Relaxed structures: Au(111) on MoN(10−11) (δ-MoN structure)

The metal film is strained to fit the substrate, and the learned potential PET-MAD placed it. DFT then relaxed the substrate's upper half and the film's two nearest planes, with the rest of the film rigid.

The substrate's slab alone (48 Mo and 48 N atoms), relaxed in r2SCAN+rVV10:
96
Lattice="-2.0401 5.3475 0 -14.0164 -5.3475 0 0 0 30.484" pbc="T T F"
N -11.019 -1.142 5.5
N -12.053 1.526 5.521
N -4.025 1.526 5.521
N -5.031 4.206 5.5
Mo -9.969 2.321 5.948
Mo -1.941 2.321 5.948
Mo -11.844 -2.978 5.959
N -13.986 -2.271 6.035
N -5.957 -2.271 6.035
Mo -8.965 -0.358 5.964
Mo -0.937 -0.358 5.964
Mo -12.859 -0.323 5.96
Mo -4.831 -0.323 5.96
N -14.994 0.403 6.04
N -6.966 0.403 6.04
Mo -5.856 2.369 5.959
N -8.989 -1.918 7.401
N -10.025 0.79 7.403
N -1.997 0.79 7.403
N -3.001 3.429 7.401
Mo -14.017 -3.837 7.502
Mo -15.05 -1.127 7.509
Mo -7.021 -1.127 7.509
Mo -8.029 1.51 7.502
Mo -10.037 -3.823 7.6
Mo -11.061 -1.164 7.582
Mo -4.049 1.525 7.6
Mo -5.073 4.184 7.582
N -11.995 -3.05 8.037
N -13.012 -0.368 8.037
N -4.983 -0.368 8.037
N -6.006 2.297 8.037
N -14.793 -2.587 9.15
N -8.805 2.761 9.15
N -13.87 -5.287 9.165
N -7.881 0.061 9.165
Mo -8.772 -1.941 9.602
Mo -13.848 0.828 9.644
Mo -5.819 0.828 9.644
Mo -9.876 0.952 9.602
Mo -1.848 0.952 9.602
Mo -2.784 3.406 9.602
Mo -12.786 -1.815 9.653
Mo -4.758 -1.815 9.653
N -10.764 -1.044 9.768
N -2.736 -1.044 9.768
N -9.87 -3.766 9.885
N -3.882 1.582 9.885
N -12.875 -3.374 11.139
N -13.938 -0.739 11.131
N -5.91 -0.739 11.131
N -6.887 1.973 11.139
Mo -13.946 -5.257 11.298
Mo -14.91 -2.703 11.314
Mo -10.913 -2.551 11.313
Mo -11.898 -0.024 11.308
Mo -3.87 -0.024 11.308
Mo -7.958 0.09 11.298
Mo -8.921 2.644 11.314
Mo -4.925 2.797 11.313
N -8.848 -1.857 11.769
N -9.934 0.804 11.78
N -1.906 0.804 11.78
N -2.86 3.491 11.769
N -11.736 -1.42 12.941
N -12.73 1.265 12.884
N -4.702 1.265 12.884
N -5.748 3.928 12.941
Mo -12.646 -3.34 13.354
Mo -9.701 -0.651 13.429
Mo -13.695 -0.595 13.351
Mo -5.667 -0.595 13.351
Mo -6.657 2.008 13.354
Mo -3.713 4.696 13.429
N -13.716 -5.228 13.52
N -14.711 -2.568 13.525
N -7.728 0.119 13.52
Mo -10.717 2.034 13.453
Mo -2.688 2.034 13.453
N -8.723 2.78 13.525
N -9.744 -2.186 14.897
N -10.759 0.476 14.902
N -2.731 0.476 14.902
N -3.756 3.161 14.897
Mo -11.885 -1.474 14.987
Mo -7.749 -1.439 14.967
Mo -12.907 1.189 14.987
Mo -8.776 1.247 14.981
Mo -4.879 1.189 14.987
Mo -0.748 1.247 14.981
Mo -5.897 3.874 14.987
Mo -1.761 3.908 14.967
N -12.699 -3.326 15.436
N -13.729 -0.646 15.433
N -5.7 -0.646 15.433
N -6.711 2.022 15.436

The strained film alone (48 Au atoms), relaxed in r2SCAN+rVV10:
48
Lattice="-2.0401 5.3475 0 -14.0164 -5.3475 0 0 0 30.484" pbc="T T F"
Au -11.838 -3.678 17.456
Au -14.684 -3.232 17.456
Au -7.165 -1.895 17.456
Au -10.012 -1.45 17.456
Au -12.858 -1.004 17.456
Au -15.704 -0.559 17.456
Au -2.493 -0.113 17.456
Au -5.339 0.333 17.456
Au -8.185 0.778 17.456
Au -11.032 1.224 17.456
Au -3.513 2.561 17.456
Au -6.359 3.006 17.456
Au -10.289 -3.088 19.904
Au -13.135 -2.642 19.904
Au -5.617 -1.306 19.904
Au -8.463 -0.86 19.904
Au -11.309 -0.414 19.904
Au -14.155 0.031 19.904
Au -0.945 0.477 19.904
Au -3.791 0.923 19.904
Au -6.637 1.368 19.904
Au -9.483 1.814 19.904
Au -1.965 3.151 19.904
Au -4.811 3.596 19.904
Au -13.405 -4.275 22.273
Au -8.733 -2.493 22.273
Au -11.579 -2.047 22.273
Au -14.425 -1.602 22.273
Au -4.061 -0.71 22.273
Au -6.907 -0.265 22.273
Au -9.753 0.181 22.273
Au -12.599 0.627 22.273
Au -2.235 1.518 22.273
Au -5.081 1.963 22.273
Au -7.927 2.409 22.273
Au -3.255 4.192 22.273
Au -11.848 -3.681 24.64
Au -14.694 -3.235 24.64
Au -7.176 -1.899 24.64
Au -10.022 -1.453 24.64
Au -12.868 -1.007 24.64
Au -15.714 -0.562 24.64
Au -2.503 -0.116 24.64
Au -5.35 0.33 24.64
Au -8.196 0.775 24.64
Au -11.042 1.221 24.64
Au -3.524 2.558 24.64
Au -6.37 3.003 24.64
